Relaxed surfaces of MnAuS2 (P63/mmc)

Miller indices refer to the conventional cell with roughly a = 3.6 Å, c = 14.3 Å. A slab's termination, or an adsorbate's site, needn't be the most stable one. Unless it was free, the lattice is the bulk crystal's, which may come from another functional.

A (10-10) slab (8 Au, 8 Mn and 16 S atoms, net moment 32 μB), relaxed in r2SCAN:
32
Lattice="3.5989 0 0 0 14.3225 0 0 0 25.7081" pbc="T T F"
S 0 8.452 7.146
S 0 13.031 7.146
Au 0 10.742 7.431
Mn 1.799 7.342 8.208
Mn 1.799 14.142 8.208
S 0 1.269 9.034
S 0 5.892 9.034
Au 0 3.581 9.126
S 1.799 8.47 10.382
Au 1.799 10.742 10.436
S 1.799 13.013 10.382
Mn 0 0.039 11.261
Mn 0 7.123 11.261
Au 1.799 3.581 12.178
S 1.799 1.299 12.269
S 1.799 5.862 12.269
S 0 8.461 13.439
S 0 13.023 13.439
Au 0 10.742 13.53
Mn 1.799 7.2 14.447
Mn 1.799 14.284 14.447
S 0 1.309 15.326
Au 0 3.581 15.272
S 0 5.852 15.326
Au 1.799 10.742 16.582
S 1.799 8.43 16.674
S 1.799 13.054 16.674
Mn 0 0.181 17.5
Mn 0 6.98 17.5
Au 1.799 3.581 18.278
S 1.799 1.291 18.562
S 1.799 5.87 18.562

A (21-30) slab (20 Au, 20 Mn and 40 S atoms, net moment 80 μB), relaxed in r2SCAN:
80
Lattice="9.5218 0 0 0 14.3225 0 0 0 25.6675" pbc="T T F"
S 0.688 8.447 7.232
S 0.688 13.037 7.232
Au 0.696 10.742 7.52
Mn 2.588 7.164 7.808
Mn 2.588 14.32 7.808
S 4.545 1.302 7.898
S 4.545 5.86 7.898
Au 4.37 3.581 8.245
S 6.82 8.469 8.305
S 6.82 13.014 8.305
Au 6.958 10.742 8.69
Mn 8.805 7.366 8.802
Mn 8.805 14.118 8.802
S 1.118 1.306 9.135
S 1.118 5.855 9.135
Au 1.065 3.581 9.263
S 3.474 8.481 9.565
Au 3.493 10.742 9.629
S 3.474 13.002 9.565
Mn 5.446 0.026 9.749
Mn 5.446 7.135 9.749
Au 7.492 3.581 10.123
S 7.452 1.278 10.164
S 7.452 5.884 10.164
S 0.013 8.475 10.865
S 0.013 13.009 10.865
Au 9.49 10.742 10.959
Mn 2.047 0.032 11.081
Mn 2.047 7.13 11.081
Au 4.171 3.581 11.306
S 4.142 1.289 11.382
S 4.142 5.872 11.382
S 6.116 8.434 11.796
Au 6.147 10.742 11.762
S 6.116 13.049 11.796
Mn 8.125 0.021 12.269
Mn 8.125 7.14 12.269
S 0.627 1.302 12.641
S 0.627 5.859 12.641
Au 0.59 3.581 12.657
S 2.774 8.463 13.027
Au 2.811 10.742 13.011
S 2.774 13.021 13.027
Mn 4.797 7.183 13.399
Mn 4.797 14.301 13.399
S 6.806 1.273 13.871
Au 6.775 3.581 13.906
S 6.806 5.888 13.871
S 8.781 8.451 14.286
S 8.781 13.033 14.286
Au 8.751 10.742 14.362
Mn 1.353 7.193 14.586
Mn 1.353 14.291 14.586
Au 3.432 3.581 14.708
S 3.388 1.314 14.803
S 3.388 5.848 14.803
S 5.471 8.439 15.503
Au 5.43 10.742 15.545
S 5.471 13.045 15.503
Mn 7.477 7.187 15.918
Mn 7.477 14.297 15.918
Au 9.429 3.581 16.039
S 9.448 1.32 16.103
S 9.448 5.841 16.103
Au 2.335 10.742 16.404
S 2.282 8.468 16.532
S 2.282 13.016 16.532
Mn 4.117 0.205 16.865
Mn 4.117 6.957 16.865
Au 5.964 3.581 16.977
S 6.103 1.308 17.363
S 6.103 5.853 17.363
Au 8.553 10.742 17.422
S 8.378 8.463 17.77
S 8.378 13.021 17.77
Mn 0.813 0.003 17.859
Mn 0.813 7.158 17.859
Au 2.704 3.581 18.148
S 2.713 1.285 18.436
S 2.713 5.876 18.436

A (10-11) slab (16 Au, 16 Mn and 32 S atoms, net moment 64 μB), relaxed in r2SCAN:
64
Lattice="7.1978 0 0 1.7995 14.6577 0 0 0 26.4619" pbc="T T F"
Mn 7.199 0.249 7.786
S 1.799 8.352 7.829
S 5.402 8.396 7.917
S 2.002 1.074 8.48
S 5.2 1.075 8.476
Au 1.809 10.532 8.554
Mn 3.598 7.11 8.769
Mn 7.201 7.119 8.768
Au 5.395 10.52 8.83
S 1.806 12.817 8.91
S 5.396 12.813 8.965
Au 1.756 3.259 9.158
Au 5.446 3.261 9.151
S 1.783 5.562 9.362
S 5.416 5.565 9.353
Mn 3.67 13.956 10.136
Mn 7.126 13.957 10.133
S 3.592 7.848 11.118
S 7.207 7.857 11.117
S 7.198 0.358 11.39
S 3.594 0.374 11.526
Au 3.612 10.093 11.508
Au 7.184 10.097 11.521
Mn 1.793 6.346 11.709
Mn 5.407 6.356 11.698
Au 7.201 2.624 11.818
Au 3.588 2.633 11.902
S 3.608 12.329 11.938
S 7.188 12.333 11.942
S 7.196 4.85 12.41
S 3.601 4.869 12.399
Mn 1.801 13.348 13.191
Mn 5.397 13.316 13.27
S 1.798 7.138 14.063
S 5.4 7.157 14.052
S 3.59 14.335 14.523
S 7.208 14.332 14.52
Au 1.81 9.374 14.56
Au 5.395 9.383 14.643
Mn 3.605 5.661 14.753
Mn 7.189 5.651 14.764
Au 5.412 1.91 14.94
S 1.805 11.633 14.936
Au 1.786 1.914 14.954
S 5.398 11.649 15.072
S 1.806 4.159 15.344
S 5.389 4.15 15.345
Mn 3.528 12.709 16.326
Mn 7.269 12.708 16.329
S 3.615 6.445 17.1
S 7.18 6.441 17.109
Au 3.642 8.748 17.304
Au 7.151 8.745 17.31
S 1.802 13.852 17.496
Au 7.201 1.487 17.632
S 5.391 13.848 17.552
Mn 1.801 4.897 17.693
Mn 5.395 4.888 17.694
Au 3.59 1.475 17.908
S 3.397 10.933 17.982
S 7.397 10.931 17.986
S 7.194 3.611 18.544
S 3.6 3.655 18.633
Mn 5.397 11.758 18.676
